Relaxed structures from a DFT study of Cr(CO)6 adsorbed on bare TiN(100)

They can include metastable forms and reference structures, such as a clean host or a free molecule. Learned potentials proposed many of the starting structures, and made any amorphous part.

A slab (C6CrN52O6Ti52), relaxed in r2SCAN+rVV10 with the first 52 atoms held:
117
Lattice="10.77 0 0 0 10.77 0 0 0 27" pbc="T T F"
N 0 0 5
Ti 2.071 0.414 5
N 4.142 0.828 5
Ti 6.213 1.243 5
N 8.285 1.657 5
Ti 10.356 2.071 5
N 1.657 2.485 5
Ti 3.728 2.9 5
N 5.799 3.314 5
Ti 7.87 3.728 5
N 9.941 4.142 5
Ti 1.243 4.557 5
N 3.314 4.971 5
Ti 5.385 5.385 5
N 7.456 5.799 5
Ti 9.527 6.213 5
N 0.828 6.628 5
Ti 2.9 7.042 5
N 4.971 7.456 5
Ti 7.042 7.87 5
N 9.113 8.285 5
Ti 0.414 8.699 5
N 2.485 9.113 5
Ti 4.557 9.527 5
N 6.628 9.941 5
Ti 8.699 10.356 5
Ti 0 0 7.112
N 2.071 0.414 7.112
Ti 4.142 0.828 7.112
N 6.213 1.243 7.112
Ti 8.285 1.657 7.112
N 10.356 2.071 7.112
Ti 1.657 2.485 7.112
N 3.728 2.9 7.112
Ti 5.799 3.314 7.112
N 7.87 3.728 7.112
Ti 9.941 4.142 7.112
N 1.243 4.557 7.112
Ti 3.314 4.971 7.112
N 5.385 5.385 7.112
Ti 7.456 5.799 7.112
N 9.527 6.213 7.112
Ti 0.828 6.628 7.112
N 2.9 7.042 7.112
Ti 4.971 7.456 7.112
N 7.042 7.87 7.112
Ti 9.113 8.285 7.112
N 0.414 8.699 7.112
Ti 2.485 9.113 7.112
N 4.557 9.527 7.112
Ti 6.628 9.941 7.112
N 8.699 10.356 7.112
Ti 2.071 0.411 9.222
N 4.141 0.827 9.237
Ti 6.215 1.221 9.223
N 8.282 1.655 9.238
Ti 10.355 2.07 9.219
N 1.657 2.485 9.235
Ti 3.724 2.919 9.218
N 5.796 3.315 9.241
Ti 7.866 3.73 9.219
N 9.942 4.142 9.237
Ti 1.252 4.559 9.222
N 3.316 4.976 9.237
Ti 5.381 5.411 9.239
Ti 9.516 6.208 9.222
N 0.832 6.63 9.24
Ti 2.924 7.046 9.24
Ti 7.014 7.858 9.238
N 9.111 8.28 9.237
Ti 0.426 8.702 9.217
Ti 4.556 9.494 9.235
Ti 8.685 10.35 9.223
N 10.766 10.767 9.236
N 7.453 5.796 9.254
N 4.971 7.457 9.276
N 2.486 9.111 9.253
N 6.623 9.934 9.251
Ti 10.761 -0.001 11.228
Ti 4.138 0.829 11.222
Ti 8.283 1.662 11.231
Ti 1.657 2.483 11.225
Ti 5.794 3.301 11.225
Ti 9.947 4.14 11.227
Ti 0.822 6.625 11.226
Ti 9.118 8.277 11.223
Ti 3.303 4.96 11.284
N 5.395 5.364 11.342
Ti 7.472 5.772 11.289
N 2.878 7.043 11.344
N 7.106 7.844 11.281
Ti 2.458 9.118 11.288
N 4.506 9.577 11.279
Ti 6.655 9.979 11.333
N 2.061 0.425 11.367
N 6.212 1.246 11.375
N 10.355 2.069 11.372
N 3.726 2.892 11.351
N 7.873 3.715 11.368
N 1.23 4.551 11.357
N 9.536 6.207 11.369
N 0.407 8.698 11.367
N 8.705 10.357 11.375
Ti 4.988 7.486 11.479
C 5.642 8.47 13.229
O 6.317 9.49 13.382
O 3.319 4.975 13.53
O 7.304 5.843 13.753
O 2.588 8.992 13.764
C 3.937 5.902 13.915
C 6.396 6.357 14.28
C 3.412 8.35 14.286
Cr 4.833 7.246 14.753
C 5.68 8.509 15.917
C 4.26 6.39 16.317
O 6.181 9.256 16.617
O 3.896 5.848 17.259

A slab (C6CrN52O6Ti52), relaxed in r2SCAN+rVV10 with the first 52 atoms held:
117
Lattice="10.77 0 0 0 10.77 0 0 0 27" pbc="T T F"
N 0 0 5
Ti 2.071 0.414 5
N 4.142 0.828 5
Ti 6.213 1.243 5
N 8.285 1.657 5
Ti 10.356 2.071 5
N 1.657 2.485 5
Ti 3.728 2.9 5
N 5.799 3.314 5
Ti 7.87 3.728 5
N 9.941 4.142 5
Ti 1.243 4.557 5
N 3.314 4.971 5
Ti 5.385 5.385 5
N 7.456 5.799 5
Ti 9.527 6.213 5
N 0.828 6.628 5
Ti 2.9 7.042 5
N 4.971 7.456 5
Ti 7.042 7.87 5
N 9.113 8.285 5
Ti 0.414 8.699 5
N 2.485 9.113 5
Ti 4.557 9.527 5
N 6.628 9.941 5
Ti 8.699 10.356 5
Ti 0 0 7.112
N 2.071 0.414 7.112
Ti 4.142 0.828 7.112
N 6.213 1.243 7.112
Ti 8.285 1.657 7.112
N 10.356 2.071 7.112
Ti 1.657 2.485 7.112
N 3.728 2.9 7.112
Ti 5.799 3.314 7.112
N 7.87 3.728 7.112
Ti 9.941 4.142 7.112
N 1.243 4.557 7.112
Ti 3.314 4.971 7.112
N 5.385 5.385 7.112
Ti 7.456 5.799 7.112
N 9.527 6.213 7.112
Ti 0.828 6.628 7.112
N 2.9 7.042 7.112
Ti 4.971 7.456 7.112
N 7.042 7.87 7.112
Ti 9.113 8.285 7.112
N 0.414 8.699 7.112
Ti 2.485 9.113 7.112
N 4.557 9.527 7.112
Ti 6.628 9.941 7.112
N 8.699 10.356 7.112
Ti 2.058 0.409 9.223
N 4.138 0.826 9.236
Ti 6.213 1.24 9.222
N 8.284 1.656 9.237
Ti 10.358 2.05 9.223
N 1.655 2.484 9.238
Ti 3.727 2.898 9.219
N 5.8 3.314 9.235
Ti 7.866 3.748 9.218
N 9.939 4.144 9.241
Ti 1.239 4.559 9.218
N 3.315 4.971 9.237
Ti 5.395 5.388 9.223
N 7.458 5.804 9.238
Ti 9.524 6.24 9.24
Ti 2.889 7.037 9.222
N 4.974 7.458 9.241
Ti 7.066 7.875 9.241
Ti 0.387 8.687 9.237
N 2.484 9.109 9.237
Ti 4.569 9.53 9.217
Ti 8.698 10.323 9.235
N 10.766 10.763 9.25
N 0.825 6.625 9.254
N 9.114 8.286 9.276
N 6.629 9.939 9.253
Ti 4.134 0.828 11.228
Ti 8.281 1.658 11.222
Ti 1.656 2.491 11.23
Ti 5.8 3.312 11.226
Ti 9.937 4.13 11.225
Ti 3.32 4.969 11.227
Ti 4.964 7.454 11.226
Ti 2.491 9.105 11.223
Ti 0.028 0.038 11.331
Ti 7.447 5.789 11.286
N 9.538 6.193 11.343
Ti 0.844 6.6 11.289
N 7.021 7.872 11.345
N 0.479 8.673 11.28
Ti 6.6 9.947 11.288
N 8.648 10.407 11.279
N 2.078 0.416 11.374
N 6.204 1.254 11.367
N 10.354 2.076 11.375
N 3.728 2.898 11.372
N 7.868 3.721 11.352
N 1.246 4.543 11.368
N 5.373 5.38 11.358
N 2.909 7.036 11.369
N 4.549 9.527 11.366
Ti 9.132 8.316 11.478
C 9.789 9.302 13.224
O 10.467 10.321 13.376
O 7.466 5.81 13.535
O 0.677 6.676 13.757
O 6.727 9.82 13.76
C 8.082 6.737 13.923
C 10.541 7.193 14.283
C 7.553 9.183 14.284
Cr 8.979 8.086 14.754
C 9.831 9.366 15.895
C 8.421 7.252 16.336
O 10.337 10.128 16.576
O 8.071 6.731 17.294

A slab (C6CrN52O6Ti52), relaxed in r2SCAN+rVV10 with the first 52 atoms held:
117
Lattice="10.77 0 0 0 10.77 0 0 0 27" pbc="T T F"
N 0 0 5
Ti 2.071 0.414 5
N 4.142 0.828 5
Ti 6.213 1.243 5
N 8.285 1.657 5
Ti 10.356 2.071 5
N 1.657 2.485 5
Ti 3.728 2.9 5
N 5.799 3.314 5
Ti 7.87 3.728 5
N 9.941 4.142 5
Ti 1.243 4.557 5
N 3.314 4.971 5
Ti 5.385 5.385 5
N 7.456 5.799 5
Ti 9.527 6.213 5
N 0.828 6.628 5
Ti 2.9 7.042 5
N 4.971 7.456 5
Ti 7.042 7.87 5
N 9.113 8.285 5
Ti 0.414 8.699 5
N 2.485 9.113 5
Ti 4.557 9.527 5
N 6.628 9.941 5
Ti 8.699 10.356 5
Ti 0 0 7.112
N 2.071 0.414 7.112
Ti 4.142 0.828 7.112
N 6.213 1.243 7.112
Ti 8.285 1.657 7.112
N 10.356 2.071 7.112
Ti 1.657 2.485 7.112
N 3.728 2.9 7.112
Ti 5.799 3.314 7.112
N 7.87 3.728 7.112
Ti 9.941 4.142 7.112
N 1.243 4.557 7.112
Ti 3.314 4.971 7.112
N 5.385 5.385 7.112
Ti 7.456 5.799 7.112
N 9.527 6.213 7.112
Ti 0.828 6.628 7.112
N 2.9 7.042 7.112
Ti 4.971 7.456 7.112
N 7.042 7.87 7.112
Ti 9.113 8.285 7.112
N 0.414 8.699 7.112
Ti 2.485 9.113 7.112
N 4.557 9.527 7.112
Ti 6.628 9.941 7.112
N 8.699 10.356 7.112
Ti 2.054 0.415 9.209
N 4.142 0.828 9.232
Ti 6.232 1.232 9.226
Ti 10.356 2.043 9.22
N 1.655 2.491 9.231
Ti 3.73 2.91 9.211
N 5.801 3.31 9.233
Ti 7.865 3.725 9.228
N 9.939 4.147 9.239
Ti 1.247 4.566 9.214
N 3.314 4.974 9.231
Ti 5.386 5.388 9.214
N 7.456 5.797 9.237
Ti 9.521 6.247 9.242
N 0.822 6.635 9.245
Ti 2.888 7.033 9.215
N 4.972 7.457 9.23
Ti 7.057 7.88 9.236
Ti 0.383 8.707 9.236
N 2.491 9.113 9.236
Ti 4.586 9.529 9.223
Ti 8.705 10.335 9.174
N 8.292 1.647 9.253
N 9.106 8.29 9.257
N 6.642 9.941 9.255
N 10.765 10.767 9.263
Ti 4.125 0.836 11.219
Ti 1.656 2.517 11.22
Ti 5.786 3.303 11.223
Ti 9.949 4.162 11.222
Ti 3.316 4.975 11.226
Ti 4.967 7.446 11.215
Ti 2.507 9.098 11.22
Ti 8.276 1.743 11.25
N 10.361 2.091 11.341
Ti 7.432 5.752 11.28
N 9.535 6.19 11.347
Ti 0.852 6.63 11.274
N 7.01 7.862 11.33
Ti 9.095 8.178 11.343
N 0.437 8.698 11.301
Ti 6.532 9.942 11.298
Ti 0.15 0.042 11.357
N 2.094 0.43 11.379
N 6.206 1.255 11.366
N 3.727 2.909 11.365
N 7.869 3.717 11.378
N 1.251 4.556 11.373
N 5.366 5.378 11.357
N 2.906 7.039 11.364
N 4.541 9.523 11.363
N 8.613 10.361 11.811
C 9.296 9.955 12.933
O 10.36 10.64 13.261
O 7.507 5.941 13.554
O 0.652 6.975 13.719
O 6.396 9.919 13.718
C 8.064 6.951 13.789
C 10.489 7.583 14.058
C 7.316 9.366 14.171
Cr 8.878 8.43 14.476
C 9.686 9.731 15.653
C 8.494 7.545 16.071
O 10.15 10.431 16.421
O 8.222 6.979 17.03

A slab (C6CrN52O6Ti52), relaxed in rev-vdW-DF2 with the first 52 atoms held:
117
Lattice="10.7851 0 0 0 10.7851 0 0 0 27.0378" pbc="T T F"
N 0 0 5.007
Ti 2.074 0.415 5.007
N 4.148 0.829 5.007
Ti 6.222 1.245 5.007
N 8.297 1.659 5.007
Ti 10.37 2.074 5.007
N 1.659 2.489 5.007
Ti 3.733 2.904 5.007
N 5.807 3.319 5.007
Ti 7.881 3.733 5.007
N 9.955 4.148 5.007
Ti 1.245 4.563 5.007
N 3.319 4.978 5.007
Ti 5.393 5.393 5.007
N 7.466 5.807 5.007
Ti 9.54 6.222 5.007
N 0.829 6.637 5.007
Ti 2.904 7.052 5.007
N 4.978 7.466 5.007
Ti 7.052 7.881 5.007
N 9.126 8.297 5.007
Ti 0.415 8.711 5.007
N 2.489 9.126 5.007
Ti 4.563 9.54 5.007
N 6.637 9.955 5.007
Ti 8.711 10.37 5.007
Ti 0 0 7.122
N 2.074 0.415 7.122
Ti 4.148 0.829 7.122
N 6.222 1.245 7.122
Ti 8.297 1.659 7.122
N 10.37 2.074 7.122
Ti 1.659 2.489 7.122
N 3.733 2.904 7.122
Ti 5.807 3.319 7.122
N 7.881 3.733 7.122
Ti 9.955 4.148 7.122
N 1.245 4.563 7.122
Ti 3.319 4.978 7.122
N 5.393 5.393 7.122
Ti 7.466 5.807 7.122
N 9.54 6.222 7.122
Ti 0.829 6.637 7.122
N 2.904 7.052 7.122
Ti 4.978 7.466 7.122
N 7.052 7.881 7.122
Ti 9.126 8.297 7.122
N 0.415 8.711 7.122
Ti 2.489 9.126 7.122
N 4.563 9.54 7.122
Ti 6.637 9.955 7.122
N 8.711 10.37 7.122
Ti 2.059 0.409 9.232
N 4.144 0.827 9.249
Ti 6.223 1.241 9.23
N 8.295 1.658 9.249
Ti 10.373 2.053 9.233
Ti 3.733 2.902 9.227
N 5.808 3.318 9.248
Ti 7.878 3.752 9.228
Ti 1.241 4.565 9.227
N 3.32 4.977 9.25
Ti 5.403 5.395 9.232
N 7.469 5.813 9.249
Ti 9.536 6.248 9.249
Ti 2.894 7.047 9.23
Ti 0.388 8.7 9.248
N 2.487 9.121 9.249
Ti 4.574 9.543 9.226
Ti 8.712 10.338 9.246
N 1.657 2.488 9.251
N 9.953 4.149 9.253
N 0.826 6.634 9.265
N 4.981 7.469 9.253
Ti 7.076 7.885 9.251
N 9.127 8.297 9.291
N 6.638 9.953 9.265
N 10.781 10.778 9.259
Ti 4.14 0.83 11.241
Ti 8.292 1.66 11.235
Ti 1.659 2.494 11.244
Ti 5.807 3.316 11.239
Ti 9.952 4.137 11.238
Ti 3.325 4.975 11.241
Ti 4.973 7.465 11.239
Ti 2.493 9.118 11.237
Ti 0.027 0.037 11.338
Ti 7.457 5.797 11.297
Ti 0.846 6.609 11.295
N 0.478 8.684 11.302
Ti 6.609 9.962 11.295
N 8.661 10.419 11.302
N 2.081 0.416 11.388
N 6.213 1.254 11.381
N 10.369 2.079 11.388
N 3.733 2.902 11.387
N 7.88 3.726 11.367
N 1.248 4.55 11.382
N 5.381 5.387 11.372
N 9.553 6.203 11.361
N 2.913 7.045 11.382
N 7.031 7.884 11.363
N 4.555 9.54 11.38
Ti 9.144 8.325 11.484
C 9.81 9.324 13.256
O 10.49 10.347 13.404
O 7.475 5.812 13.564
O 0.699 6.664 13.821
O 6.712 9.841 13.826
C 8.097 6.747 13.946
C 10.568 7.194 14.331
C 7.556 9.2 14.333
Cr 8.999 8.103 14.781
C 9.847 9.378 15.937
C 8.437 7.261 16.366
O 10.35 10.137 16.637
O 8.084 6.735 17.33

A slab (C6CrN52O6Ti52), relaxed in vdW-DF2 with the first 52 atoms held:
117
Lattice="11.0371 0 0 0 11.0371 0 0 0 27.6696" pbc="T T F"
N 0 0 5.124
Ti 2.122 0.424 5.124
N 4.245 0.849 5.124
Ti 6.367 1.274 5.124
N 8.491 1.698 5.124
Ti 10.613 2.122 5.124
N 1.698 2.547 5.124
Ti 3.821 2.972 5.124
N 5.943 3.396 5.124
Ti 8.065 3.821 5.124
N 10.188 4.245 5.124
Ti 1.274 4.67 5.124
N 3.396 5.094 5.124
Ti 5.519 5.519 5.124
N 7.641 5.943 5.124
Ti 9.763 6.367 5.124
N 0.849 6.792 5.124
Ti 2.972 7.217 5.124
N 5.094 7.641 5.124
Ti 7.217 8.065 5.124
N 9.339 8.491 5.124
Ti 0.424 8.915 5.124
N 2.547 9.339 5.124
Ti 4.67 9.763 5.124
N 6.792 10.188 5.124
Ti 8.915 10.613 5.124
Ti 0 0 7.288
N 2.122 0.424 7.288
Ti 4.245 0.849 7.288
N 6.367 1.274 7.288
Ti 8.491 1.698 7.288
N 10.613 2.122 7.288
Ti 1.698 2.547 7.288
N 3.821 2.972 7.288
Ti 5.943 3.396 7.288
N 8.065 3.821 7.288
Ti 10.188 4.245 7.288
N 1.274 4.67 7.288
Ti 3.396 5.094 7.288
N 5.519 5.519 7.288
Ti 7.641 5.943 7.288
N 9.763 6.367 7.288
Ti 0.849 6.792 7.288
N 2.972 7.217 7.288
Ti 5.094 7.641 7.288
N 7.217 8.065 7.288
Ti 9.339 8.491 7.288
N 0.424 8.915 7.288
Ti 2.547 9.339 7.288
N 4.67 9.763 7.288
Ti 6.792 10.188 7.288
N 8.915 10.613 7.288
Ti 6.366 1.279 9.441
Ti 3.82 2.97 9.444
Ti 8.06 3.849 9.449
Ti 1.269 4.674 9.445
Ti 2.958 7.209 9.45
Ti 4.674 9.765 9.437
Ti 2.101 0.417 9.453
N 4.239 0.846 9.476
N 8.49 1.7 9.475
Ti 10.615 2.096 9.451
N 1.696 2.546 9.479
N 5.944 3.398 9.475
N 10.185 4.246 9.481
N 3.398 5.094 9.477
Ti 5.533 5.521 9.453
N 7.645 5.948 9.48
Ti 9.761 6.4 9.479
N 0.847 6.788 9.489
N 5.099 7.643 9.481
Ti 7.251 8.058 9.471
N 9.342 8.492 9.502
Ti 0.391 8.902 9.484
N 2.544 9.334 9.477
N 6.793 10.185 9.484
Ti 8.93 10.576 9.465
N 11.035 11.031 9.493
Ti 4.233 0.845 11.511
Ti 8.481 1.697 11.501
Ti 1.702 2.561 11.515
Ti 5.942 3.388 11.511
Ti 10.183 4.229 11.507
Ti 3.41 5.094 11.511
Ti 5.093 7.645 11.51
Ti 2.552 9.327 11.506
Ti 6.764 10.199 11.521
N 8.857 10.662 11.546
Ti 0.029 0.054 11.637
N 6.358 1.279 11.638
N 3.821 2.969 11.641
N 8.063 3.812 11.626
N 1.28 4.654 11.634
N 5.508 5.513 11.632
Ti 7.628 5.928 11.587
N 9.774 6.35 11.618
Ti 0.874 6.754 11.579
N 2.986 7.21 11.636
N 7.202 8.078 11.64
N 0.491 8.886 11.552
N 4.667 9.764 11.637
N 2.126 0.424 11.653
N 10.61 2.124 11.654
Ti 9.341 8.511 11.751
C 9.99 9.441 13.632
O 10.646 10.487 13.726
O 7.698 5.977 13.921
O 0.776 6.747 14.061
C 8.358 6.835 14.412
C 10.932 7.232 14.678
O 6.946 9.981 14.859
C 7.84 9.299 15.155
Cr 9.378 8.126 15.304
C 10.406 9.415 16.399
C 8.999 7.174 16.943
O 11.014 10.161 17.027
O 8.777 6.591 17.914
